Relaxed structures from a DFT study of an O vacancy holding one H in amorphous InGaZnO4 (cooled at 3 K/ps)

They can include metastable forms and reference structures, such as a clean host or a free molecule. Learned potentials proposed many of the starting structures, and made any amorphous part.

A periodic cell (24 Ga, 1 H, 24 In, 95 O and 24 Zn atoms, charge +1), relaxed in r2SCAN:
168
Lattice="12.8775 0 0 0 12.8775 0 0 0 12.8775" pbc="T T T"
O 2.936 12.875 0.019
O 5.533 1.511 0.431
O 5.306 4.407 0.376
O 8.548 8.866 0.474
O 10.722 10.753 0.492
O 10.042 1.154 0.676
O 11.178 7.176 0.696
O 1.307 10.203 0.764
Zn 11.829 0.721 0.949
In 7.205 10.439 1.042
Zn 9.387 12.213 1.039
In 3.316 4.837 1.063
O 5.992 8.627 1.124
In 3.466 11.159 1.129
Ga 7.649 7.33 1.229
Zn 10.377 8.89 1.182
O 9.68 4.49 1.283
Zn 12.46 10.861 1.298
O 5.518 11.659 1.444
O 0.722 1.331 1.534
In 2.225 8.267 1.457
O 3.663 6.799 1.688
In 8.789 2.529 1.816
Ga 6.072 0.525 1.86
O 1.464 4.274 1.869
Ga 10.473 6.009 1.921
Zn 6.104 4.711 2.19
O 7.841 0.642 2.254
O 9.22 7.317 2.498
O 8.729 10.961 2.463
O 6.67 6.482 2.568
Ga 0.977 2.743 2.724
O 0.795 7.507 2.66
O 11.644 9.495 2.732
O 3.535 9.563 2.664
H 2.409 11.969 2.745
O 11.87 12.355 2.653
O 7.088 3.261 2.817
In 5.069 7.875 2.926
Zn 0.608 5.626 2.971
Zn 0.894 12.789 2.989
O 4.244 4.272 3.081
O 11.578 5.436 3.249
O 5.134 1.02 3.36
Ga 4.218 2.541 3.635
O 2.416 2.074 3.735
O 9.816 2.616 3.746
In 10.513 10.931 3.692
Ga 12.858 8.636 3.796
Zn 8.049 12.374 3.784
O 12.46 2.695 3.931
O 6.613 8.92 4.013
Zn 11.117 1.14 4.11
Ga 10.88 4.114 4.331
In 8.451 7.94 4.291
In 2.917 10.789 4.365
Zn 3.48 5.34 4.632
O 1.11 9.877 4.624
In 7.865 3.343 4.695
O 1.593 5.515 4.653
O 6.522 11.742 4.71
O 9.774 12.622 4.675
O 4.628 6.953 4.821
O 0.92 0.045 4.882
O 9.223 4.907 4.898
O 9.513 9.601 4.992
Ga 6.144 10.088 5.33
Ga 2.363 1.171 5.402
In 5.657 0.54 5.504
O 4.352 2.255 5.542
O 12.491 7.884 5.458
O 3.522 12.551 5.499
O 6.286 4.523 5.645
O 7.572 1.54 5.708
O 4.298 9.968 5.755
Ga 6.026 6.335 5.935
Ga 0.961 6.668 5.867
Zn 12.798 2.692 6.001
O 11.711 4.242 6.011
O 7.764 7.059 6.044
O 11.373 1.239 6.219
O 11.863 10.667 6.267
Zn 3.889 8.151 6.444
Ga 0.533 9.418 6.452
In 9.335 0.81 6.613
Ga 5.013 3.591 6.649
O 3.731 4.866 6.603
Ga 10.081 10.232 6.63
Zn 8.882 5.457 6.653
O 2.005 8.028 6.666
In 12.744 12.588 6.653
O 1.443 1.901 6.821
O 6.941 9.871 6.986
O 1.497 11.01 7.229
O 5.394 7.309 7.39
O 0.649 5.802 7.492
In 3.509 11.69 7.487
O 9.504 11.797 7.51
O 5.597 12.619 7.506
Ga 11.825 5.074 7.635
Zn 7.783 8.264 7.697
O 9.644 8.935 7.821
O 10.267 5.99 7.942
Zn 2.484 5.025 8.017
O 5.772 2.734 8.053
O 9.097 2.365 8.154
O 7.731 4.922 8.184
Ga 6.256 11.008 8.238
O 0.057 8.853 8.336
Zn 1.263 7.373 8.737
O 0.15 0.164 8.763
O 3.234 0.441 8.784
Ga 7.446 3.194 8.806
O 4.571 10.415 8.825
Zn 1.711 1.624 8.882
O 11.975 3.732 8.913
In 0.538 10.906 9.116
O 3.074 6.602 9.186
In 5.214 1.062 9.261
Ga 10.282 3.155 9.326
O 2.318 3.623 9.342
In 5.247 6.683 9.329
Ga 9.351 11.368 9.342
Ga 8.969 6 9.36
O 7.517 7.31 9.448
In 11.021 8.73 9.374
O 7.484 11.63 9.405
O 11.419 10.888 9.523
O 7.077 1.983 10.246
O 9.192 4.395 10.256
O 5.308 4.784 10.275
O 0.577 6.239 10.285
In 11.894 0.668 10.499
O 10.124 7.137 10.508
O 9.408 9.857 10.505
O 9.922 12.68 10.526
Ga 3.7 3.884 10.594
O 1.889 10.473 10.554
Zn 3.813 10.859 10.586
In 0.521 4.078 10.655
O 0.773 1.955 10.877
O 10.547 2.276 10.933
O 5.065 12.424 10.896
O 4.355 2.217 10.988
Zn 2.572 6.608 11.117
Zn 6.781 11.481 11.18
In 8.274 8.293 11.268
O 4.724 7.22 11.377
O 12.271 8.999 11.352
O 6.561 9.59 11.506
Zn 10.97 10.728 11.508
In 8.677 1.1 11.559
In 12.057 6.84 11.746
O 2.637 4.721 11.891
Ga 1.134 9.465 11.882
O 11.918 4.726 11.999
Zn 5.925 5.725 11.994
Ga 4.388 0.749 12.137
Zn 6.25 2.937 12.144
In 9.96 4.045 12.174
Ga 5.17 8.719 12.316
O 12.557 12.58 12.251
Zn 1.296 0.848 12.436
O 7.6 6.537 12.42
O 1.662 7.754 12.38
O 3.79 9.902 12.367
O 8.15 2.851 12.628
O 7.874 12.179 12.593

A periodic cell (24 Ga, 1 H, 24 In, 95 O and 24 Zn atoms, charge +1), relaxed in HSE06:
168
Lattice="12.8775 0 0 0 12.8775 0 0 0 12.8775" pbc="T T T"
O 2.938 12.873 0.01
O 5.302 4.434 0.396
O 5.497 1.504 0.459
O 8.55 8.86 0.48
O 10.721 10.745 0.489
O 10.043 1.166 0.676
O 11.162 7.15 0.687
O 1.31 10.202 0.762
Zn 11.828 0.722 0.955
In 7.203 10.438 1
Zn 9.376 12.224 1.004
In 3.315 4.851 1.087
O 5.986 8.635 1.124
In 3.472 11.158 1.117
Ga 7.64 7.338 1.227
Zn 10.384 8.872 1.176
O 9.672 4.473 1.254
Zn 12.458 10.853 1.296
O 5.519 11.651 1.441
O 0.724 1.342 1.543
In 2.221 8.27 1.474
O 3.647 6.801 1.728
In 8.788 2.522 1.806
Ga 6.061 0.511 1.869
O 1.476 4.283 1.897
Ga 10.452 5.989 1.913
O 7.826 0.653 2.248
Zn 6.097 4.716 2.219
O 8.707 10.978 2.434
O 9.206 7.296 2.509
O 6.655 6.495 2.555
O 11.872 12.35 2.644
Ga 0.982 2.748 2.732
O 0.778 7.53 2.659
O 11.639 9.503 2.739
O 3.531 9.57 2.65
O 7.117 3.279 2.817
H 2.43 11.964 2.759
In 5.073 7.882 2.924
Zn 0.594 5.646 2.982
Zn 0.888 12.802 3.002
O 4.242 4.253 3.094
O 11.562 5.408 3.229
O 5.143 1.02 3.373
Ga 4.211 2.528 3.649
In 10.479 10.937 3.64
O 9.824 2.607 3.727
O 2.413 2.066 3.75
Ga 12.858 8.658 3.807
Zn 8.043 12.386 3.774
O 12.465 2.686 3.933
O 6.62 8.921 4.01
Zn 11.11 1.13 4.111
Ga 10.883 4.098 4.333
In 8.455 7.966 4.287
In 2.922 10.784 4.359
Zn 3.481 5.346 4.638
O 1.119 9.886 4.635
In 7.872 3.325 4.692
O 1.597 5.559 4.653
O 6.53 11.75 4.725
O 9.773 12.602 4.668
O 4.645 6.952 4.818
O 0.91 0.043 4.896
O 9.23 4.857 4.926
O 9.541 9.606 4.977
Ga 6.141 10.091 5.316
Ga 2.353 1.157 5.408
In 5.662 0.539 5.511
O 4.367 2.246 5.546
O 12.502 7.902 5.463
O 3.513 12.543 5.511
O 7.586 1.532 5.707
O 6.298 4.522 5.652
O 4.303 9.955 5.713
Ga 6.037 6.335 5.93
Ga 0.965 6.687 5.88
Zn 12.789 2.67 5.995
O 11.728 4.239 6.005
O 7.771 7.063 6.026
O 11.368 1.214 6.215
O 11.889 10.669 6.317
Zn 3.898 8.153 6.433
Ga 0.549 9.425 6.465
In 9.341 0.797 6.61
Ga 5.019 3.592 6.642
O 3.723 4.845 6.602
Ga 10.102 10.241 6.616
Zn 8.885 5.463 6.657
O 2.01 8.04 6.672
In 12.747 12.585 6.666
O 1.438 1.885 6.826
O 6.912 9.86 6.98
O 1.507 11.016 7.255
O 5.388 7.281 7.394
O 0.647 5.811 7.495
In 3.494 11.732 7.503
O 9.511 11.795 7.505
O 5.59 12.634 7.507
Ga 11.826 5.073 7.623
Zn 7.796 8.271 7.691
O 9.654 8.949 7.805
O 10.274 5.988 7.942
O 5.776 2.739 8.046
Zn 2.49 5.025 8.028
O 9.121 2.364 8.133
O 7.755 4.903 8.197
Ga 6.241 11.015 8.216
O 0.056 8.847 8.349
O 0.134 0.146 8.773
O 3.248 0.472 8.796
Ga 7.463 3.167 8.774
Zn 1.251 7.363 8.755
O 4.553 10.446 8.81
Zn 1.702 1.624 8.893
O 11.974 3.74 8.906
In 0.525 10.892 9.117
O 3.064 6.604 9.199
In 5.224 1.082 9.263
Ga 10.286 3.158 9.317
In 5.228 6.685 9.327
Ga 9.354 11.357 9.336
O 2.316 3.638 9.371
Ga 8.973 5.991 9.359
O 7.534 7.309 9.444
In 11.014 8.728 9.357
O 7.485 11.591 9.384
O 11.418 10.867 9.536
O 7.105 1.941 10.189
O 9.225 4.399 10.263
O 5.288 4.811 10.28
O 0.576 6.231 10.319
In 11.889 0.656 10.504
O 10.134 7.144 10.493
O 9.404 9.839 10.494
O 9.918 12.676 10.511
Ga 3.701 3.893 10.616
In 0.505 4.073 10.645
O 1.865 10.482 10.56
Zn 3.791 10.881 10.575
O 0.761 1.959 10.871
O 10.542 2.259 10.912
O 5.062 12.444 10.884
O 4.394 2.239 11.007
Zn 2.56 6.592 11.13
Zn 6.772 11.495 11.152
In 8.27 8.29 11.268
O 4.75 7.254 11.356
O 12.277 8.972 11.363
In 8.664 1.096 11.52
Zn 10.959 10.686 11.506
O 6.591 9.617 11.56
In 12.007 6.818 11.726
O 2.658 4.724 11.924
Ga 1.135 9.458 11.886
O 11.907 4.709 11.982
Zn 5.91 5.745 11.995
Ga 4.385 0.752 12.131
Zn 6.231 2.944 12.228
In 9.97 4.001 12.168
Ga 5.174 8.739 12.313
O 3.815 9.938 12.349
O 12.552 12.6 12.254
Zn 1.291 0.853 12.444
O 7.587 6.56 12.418
O 1.726 7.785 12.391
O 8.141 2.824 12.609
O 7.866 12.194 12.569

A periodic cell (24 Ga, 24 In, 96 O and 24 Zn atoms), relaxed in r2SCAN:
168
Lattice="12.8775 0 0 0 12.8775 0 0 0 12.8775" pbc="T T T"
O 5.476 1.504 0.449
O 5.296 4.41 0.375
O 8.55 8.87 0.477
O 10.719 10.757 0.5
O 10.014 1.16 0.657
O 11.168 7.179 0.696
O 1.256 10.16 0.742
Zn 11.804 0.736 0.935
In 7.2 10.44 1.045
Zn 9.38 12.216 1.044
In 3.296 4.817 1.06
O 6.007 8.609 1.115
In 3.43 11.187 1.141
Ga 7.637 7.334 1.228
Zn 10.379 8.896 1.187
O 9.679 4.49 1.282
Zn 12.456 10.863 1.32
O 5.525 11.648 1.429
O 0.67 1.387 1.493
In 2.231 8.256 1.451
O 3.663 6.766 1.652
In 8.776 2.529 1.814
Ga 6.039 0.51 1.87
O 1.444 4.284 1.873
Ga 10.466 6.013 1.923
O 7.817 0.647 2.246
Zn 6.079 4.718 2.197
O 9.213 7.32 2.496
O 8.717 10.971 2.47
O 6.669 6.483 2.58
Ga 0.949 2.748 2.724
O 0.78 7.516 2.654
O 3.563 9.437 2.66
O 11.809 12.39 2.652
O 7.096 3.287 2.81
O 11.636 9.509 2.751
O 2.551 12.043 2.771
In 5.052 7.865 2.918
Zn 0.598 5.639 2.976
Zn 0.848 12.781 2.988
O 4.234 4.269 3.083
O 11.566 5.441 3.252
O 5.156 1.054 3.381
Ga 4.184 2.539 3.655
O 9.801 2.602 3.747
In 10.491 10.937 3.704
O 2.376 2.139 3.785
Ga 12.872 8.656 3.803
Zn 8.031 12.399 3.788
O 12.427 2.724 3.933
O 6.606 8.92 4.013
Zn 11.124 1.128 4.119
Ga 10.877 4.103 4.326
In 8.433 7.932 4.287
In 2.953 10.77 4.32
Zn 3.476 5.337 4.632
In 7.854 3.337 4.693
O 1.592 5.531 4.653
O 1.115 9.879 4.652
O 6.508 11.755 4.716
O 9.753 12.623 4.694
O 4.623 6.952 4.826
O 0.773 0.148 4.908
O 9.217 4.899 4.898
O 9.486 9.598 4.996
Ga 6.142 10.094 5.324
Ga 2.287 1.159 5.404
In 5.61 0.541 5.511
O 4.369 2.287 5.547
O 12.484 7.885 5.459
O 3.473 12.591 5.572
O 7.543 1.543 5.714
O 6.298 4.538 5.656
O 4.3 9.982 5.755
Ga 6.016 6.344 5.944
Ga 0.956 6.677 5.869
Zn 12.779 2.687 6.011
O 11.698 4.249 6.012
O 7.758 7.064 6.05
O 11.329 1.263 6.252
O 11.833 10.655 6.261
Zn 3.882 8.166 6.428
Ga 0.529 9.427 6.454
In 9.301 0.819 6.619
O 3.744 4.896 6.611
Zn 8.871 5.454 6.65
Ga 10.052 10.229 6.632
Ga 5.017 3.608 6.652
O 2.002 8.028 6.682
In 12.67 12.576 6.672
O 1.455 1.974 6.84
O 6.929 9.883 6.988
O 1.466 11.017 7.242
O 5.391 7.335 7.393
O 0.643 5.804 7.491
In 3.475 11.71 7.507
O 9.5 11.802 7.513
O 5.591 12.632 7.521
Ga 11.815 5.083 7.631
Zn 7.76 8.272 7.699
O 9.622 8.946 7.839
O 10.255 5.998 7.939
Zn 2.476 5.026 8.008
O 5.758 2.76 8.072
O 9.078 2.389 8.15
O 7.718 4.94 8.188
Ga 6.229 11.01 8.242
O 0.04 8.853 8.335
Zn 1.258 7.381 8.735
O 0.135 0.17 8.758
O 3.221 0.445 8.831
Ga 7.434 3.214 8.819
O 4.544 10.431 8.837
Zn 1.704 1.64 8.865
O 11.957 3.743 8.912
In 0.529 10.909 9.127
O 3.064 6.606 9.191
In 5.216 1.07 9.26
Ga 10.265 3.169 9.323
O 2.319 3.634 9.339
In 5.233 6.705 9.33
Ga 9.342 11.366 9.344
Ga 8.955 6.014 9.357
In 11.013 8.736 9.382
O 7.476 11.606 9.402
O 7.504 7.324 9.454
O 11.412 10.896 9.526
O 7.082 1.98 10.238
O 9.171 4.407 10.255
O 5.302 4.808 10.271
O 0.561 6.238 10.273
In 11.877 0.688 10.484
O 10.109 7.14 10.508
O 9.409 9.868 10.523
O 1.885 10.424 10.537
O 9.906 12.704 10.497
Ga 3.701 3.896 10.583
In 0.511 4.086 10.65
Zn 3.791 10.898 10.615
O 0.75 1.973 10.861
O 10.528 2.293 10.933
O 5.088 12.437 10.885
O 4.385 2.245 10.991
Zn 2.568 6.606 11.119
Zn 6.783 11.48 11.181
In 8.269 8.3 11.274
O 12.251 8.991 11.337
O 4.716 7.232 11.379
O 6.553 9.592 11.51
Zn 10.977 10.752 11.516
In 8.665 1.107 11.559
In 12.057 6.841 11.75
O 2.625 4.714 11.883
Ga 1.116 9.446 11.879
O 11.902 4.732 11.994
Zn 5.913 5.734 11.998
Ga 4.364 0.752 12.114
Zn 6.222 2.929 12.175
In 9.94 4.056 12.172
O 12.519 12.589 12.229
Ga 5.155 8.732 12.325
Zn 1.267 0.867 12.435
O 7.598 6.534 12.422
O 1.634 7.728 12.377
O 3.774 9.909 12.383
O 8.125 2.86 12.629
O 7.885 12.18 12.582
O 2.89 12.818 12.719

A periodic cell (24 Ga, 1 H, 24 In, 95 O and 24 Zn atoms, net moment 1 μB), relaxed in r2SCAN:
168
Lattice="12.8775 0 0 0 12.8775 0 0 0 12.8775" pbc="T T T"
O 2.879 12.856 0.012
O 5.284 4.399 0.341
O 5.462 1.49 0.412
O 9.958 1.179 0.592
O 8.435 8.947 0.572
O 1.353 10.057 0.59
O 10.813 10.81 0.563
O 11.126 7.261 0.652
Zn 11.701 0.619 0.924
In 3.276 4.764 1.012
Zn 9.212 12.208 0.986
O 5.915 8.529 1.073
In 3.435 11.112 1.101
Ga 7.657 7.292 1.21
Zn 10.325 8.976 1.184
O 9.686 4.543 1.27
In 2.188 8.189 1.381
Zn 12.585 10.775 1.359
O 0.581 1.341 1.513
O 5.533 11.607 1.452
O 3.587 6.7 1.681
Ga 6.057 0.498 1.815
In 8.777 2.56 1.763
O 1.425 4.261 1.844
In 7.047 10.209 1.763
Ga 10.498 6.06 1.889
Zn 6.076 4.695 2.15
O 7.817 0.671 2.236
H 1.103 11.434 2.276
O 9.216 7.331 2.486
O 8.758 11.048 2.536
O 6.67 6.462 2.559
O 0.716 7.527 2.6
O 3.522 9.437 2.575
Ga 0.909 2.728 2.697
O 7.093 3.283 2.792
O 11.65 9.584 2.783
O 11.481 12.666 2.82
In 5.002 7.774 2.875
Zn 0.612 5.638 2.953
Zn 0.579 12.743 2.98
O 4.233 4.272 3.05
O 11.574 5.492 3.237
O 5.123 1.03 3.314
Ga 4.191 2.537 3.588
O 2.386 2.092 3.683
O 9.777 2.671 3.727
Ga 0.001 8.675 3.793
O 6.673 9.057 3.767
In 10.494 11.001 3.773
O 12.431 2.79 3.944
Zn 8.064 12.582 3.859
Zn 11.003 1.186 4.149
In 2.949 10.829 4.217
Ga 10.874 4.16 4.31
In 8.473 7.918 4.289
Zn 3.494 5.345 4.602
O 1.619 5.59 4.617
O 1.171 9.857 4.641
O 6.481 11.771 4.584
In 7.86 3.369 4.672
O 0.871 0.076 4.83
O 4.656 6.975 4.81
O 9.203 4.965 4.878
O 9.67 12.596 4.879
O 9.5 9.583 5.012
Ga 6.15 10.12 5.234
Ga 2.318 1.179 5.333
O 12.497 7.914 5.45
In 5.622 0.549 5.464
O 4.339 2.28 5.491
O 3.501 12.591 5.482
O 6.283 4.532 5.635
O 4.321 9.968 5.642
O 7.551 1.544 5.66
Ga 0.976 6.712 5.852
Zn 12.769 2.736 5.984
O 11.67 4.287 6.009
Ga 6.003 6.328 5.967
O 7.723 7.105 6.024
O 11.337 1.292 6.233
O 11.83 10.709 6.222
Zn 3.892 8.216 6.436
Ga 0.535 9.46 6.441
Ga 4.995 3.589 6.615
O 3.741 4.896 6.572
Zn 8.862 5.473 6.644
Ga 10.044 10.278 6.642
In 12.717 12.633 6.621
In 9.296 0.837 6.702
O 2.015 8.05 6.694
O 1.429 1.927 6.765
O 6.947 9.897 6.893
O 1.475 11.059 7.196
O 5.381 7.343 7.39
In 3.499 11.716 7.435
O 0.65 5.818 7.455
O 5.626 12.626 7.47
Ga 11.815 5.122 7.626
O 9.482 11.808 7.567
Zn 7.77 8.309 7.689
O 10.244 6.029 7.924
O 9.621 9.006 7.876
O 5.741 2.745 8.029
Zn 2.479 5.043 7.984
O 9.051 2.461 8.129
O 7.679 4.993 8.163
Ga 6.264 10.999 8.201
O 0.04 8.9 8.308
O 0.171 0.221 8.723
Zn 1.253 7.402 8.707
O 4.559 10.404 8.719
O 3.251 0.452 8.752
Zn 1.732 1.644 8.818
Ga 7.387 3.275 8.799
O 11.951 3.767 8.89
In 0.558 10.967 9.092
In 5.245 1.039 9.247
O 3.078 6.601 9.153
Ga 10.25 3.215 9.312
O 2.314 3.615 9.284
Ga 8.963 6.077 9.35
In 5.26 6.702 9.326
O 7.522 7.36 9.435
In 11.031 8.813 9.405
Ga 9.311 11.404 9.399
O 7.436 11.567 9.442
O 11.468 10.967 9.594
O 7.048 2.048 10.216
O 9.164 4.465 10.231
O 5.306 4.775 10.24
O 0.539 6.229 10.208
O 9.886 0.014 10.298
In 11.874 0.735 10.436
O 1.956 10.366 10.418
Ga 3.699 3.854 10.536
O 10.109 7.202 10.503
Zn 3.871 10.824 10.513
In 0.497 4.085 10.638
O 9.469 9.952 10.622
O 0.758 1.979 10.887
O 10.56 2.381 10.932
O 5.067 12.401 10.88
O 4.34 2.192 10.96
Zn 2.595 6.544 11.061
O 6.49 9.498 11.243
In 8.281 8.37 11.292
O 12.302 8.993 11.297
Zn 6.799 11.396 11.303
O 4.708 7.179 11.374
In 8.677 1.188 11.514
Zn 11.131 10.794 11.573
In 12.073 6.864 11.727
Ga 1.207 9.369 11.747
O 2.613 4.664 11.836
O 11.913 4.776 12.001
Zn 5.943 5.712 11.973
Ga 4.334 0.71 12.1
Zn 6.213 2.904 12.119
In 9.934 4.121 12.154
Ga 5.191 8.725 12.245
O 12.486 12.586 12.173
O 1.632 7.638 12.303
O 3.82 9.912 12.296
O 7.626 6.55 12.391
Zn 1.222 0.864 12.476
O 7.862 12.386 12.479
O 8.11 2.955 12.598

A periodic cell (24 Ga, 1 H, 24 In, 95 O and 24 Zn atoms, net moment 1 μB), relaxed in HSE06:
168
Lattice="12.8775 0 0 0 12.8775 0 0 0 12.8775" pbc="T T T"
O 2.89 12.857 0.013
O 5.273 4.408 0.347
O 5.453 1.476 0.427
O 9.954 1.192 0.588
O 11.11 7.238 0.647
O 8.43 8.941 0.581
O 1.358 10.051 0.593
O 10.807 10.801 0.558
Zn 11.697 0.634 0.93
In 3.273 4.772 1.027
Zn 9.193 12.223 0.973
O 5.906 8.54 1.067
In 3.436 11.108 1.101
O 9.682 4.528 1.243
Ga 7.646 7.296 1.205
Zn 10.329 8.963 1.166
In 2.18 8.186 1.385
Zn 12.583 10.772 1.351
O 0.581 1.357 1.52
O 5.534 11.6 1.472
O 3.571 6.696 1.697
Ga 6.05 0.489 1.826
In 8.774 2.558 1.754
In 7.039 10.201 1.754
O 1.437 4.268 1.87
Ga 10.476 6.043 1.885
O 7.808 0.681 2.235
Zn 6.063 4.69 2.161
H 1.1 11.444 2.262
O 6.642 6.469 2.53
O 9.195 7.305 2.501
O 8.731 11.06 2.522
O 0.709 7.549 2.606
O 3.524 9.421 2.557
Ga 0.915 2.733 2.706
O 7.118 3.301 2.791
O 11.647 9.594 2.791
O 11.474 12.665 2.808
In 4.995 7.774 2.862
Zn 0.599 5.656 2.964
Zn 0.572 12.753 2.989
O 4.227 4.252 3.057
O 11.559 5.466 3.22
O 5.133 1.035 3.326
Ga 4.183 2.525 3.605
O 2.383 2.082 3.7
O 9.784 2.662 3.707
In 10.466 11.012 3.724
Ga 0.01 8.702 3.8
O 6.686 9.066 3.759
O 12.436 2.784 3.947
Zn 8.057 12.6 3.864
Zn 11.002 1.179 4.145
In 2.966 10.818 4.205
Ga 10.878 4.144 4.312
In 8.483 7.965 4.284
Zn 3.49 5.346 4.606
O 1.62 5.627 4.619
O 1.186 9.872 4.649
O 6.489 11.782 4.613
In 7.867 3.353 4.666
O 0.852 0.075 4.845
O 4.674 6.968 4.795
O 9.212 4.911 4.906
O 9.674 12.583 4.872
O 9.53 9.601 5.004
Ga 6.15 10.124 5.225
Ga 2.304 1.159 5.339
In 5.62 0.55 5.475
O 4.36 2.277 5.496
O 12.511 7.936 5.452
O 3.496 12.587 5.5
O 6.299 4.535 5.644
O 4.331 9.945 5.597
O 7.565 1.536 5.655
Ga 6.02 6.332 5.949
Ga 0.978 6.731 5.862
Zn 12.763 2.717 5.98
O 11.691 4.288 6.004
O 7.736 7.114 5.998
O 11.335 1.274 6.233
O 11.861 10.715 6.275
Zn 3.901 8.212 6.42
Ga 0.555 9.47 6.451
Ga 5.006 3.594 6.611
O 3.731 4.872 6.568
Zn 8.868 5.481 6.647
Ga 10.074 10.293 6.637
In 12.72 12.635 6.638
In 9.305 0.828 6.691
O 2.021 8.062 6.695
O 1.423 1.907 6.772
O 6.92 9.889 6.893
O 1.486 11.068 7.224
O 5.376 7.309 7.385
O 0.648 5.83 7.457
In 3.483 11.763 7.459
O 5.618 12.644 7.476
Ga 11.819 5.122 7.617
O 9.492 11.814 7.566
Zn 7.79 8.317 7.681
O 10.254 6.027 7.924
O 9.638 9.017 7.859
O 5.75 2.748 8.023
Zn 2.483 5.043 7.991
O 9.073 2.441 8.123
O 7.711 4.968 8.174
Ga 6.249 11.011 8.187
O 0.042 8.895 8.32
O 0.156 0.204 8.738
Zn 1.244 7.394 8.719
O 4.54 10.438 8.707
O 3.261 0.485 8.77
Zn 1.72 1.648 8.834
Ga 7.408 3.246 8.773
O 11.954 3.775 8.886
In 0.543 10.951 9.094
O 3.069 6.603 9.158
In 5.251 1.06 9.252
Ga 10.259 3.217 9.303
O 2.312 3.626 9.307
Ga 8.968 6.065 9.348
In 5.242 6.702 9.321
O 7.535 7.353 9.422
In 11.026 8.812 9.396
Ga 9.31 11.399 9.393
O 7.439 11.554 9.419
O 11.464 10.942 9.596
O 7.068 2.025 10.184
O 9.202 4.468 10.237
O 5.282 4.797 10.242
O 0.54 6.221 10.238
O 9.901 12.85 10.339
O 1.928 10.384 10.436
In 11.877 0.725 10.451
O 10.115 7.206 10.491
Zn 3.848 10.845 10.508
Ga 3.696 3.858 10.554
In 0.49 4.083 10.636
O 9.457 9.932 10.603
O 0.749 1.985 10.886
O 10.555 2.358 10.908
O 5.065 12.418 10.866
O 4.37 2.209 10.978
Zn 2.587 6.532 11.067
In 8.271 8.363 11.283
O 12.297 8.968 11.302
O 6.506 9.503 11.252
Zn 6.795 11.406 11.278
O 4.72 7.207 11.354
In 8.671 1.18 11.496
Zn 11.098 10.782 11.565
In 12.027 6.847 11.708
Ga 1.192 9.365 11.755
O 2.623 4.663 11.859
O 11.905 4.762 11.987
Zn 5.921 5.728 11.975
Ga 4.34 0.711 12.099
In 9.947 4.077 12.148
Zn 6.204 2.9 12.157
Ga 5.195 8.743 12.236
O 12.485 12.602 12.186
O 1.676 7.662 12.305
O 3.846 9.948 12.29
O 7.608 6.572 12.385
Zn 1.223 0.861 12.489
O 7.853 12.396 12.462
O 8.109 2.935 12.582
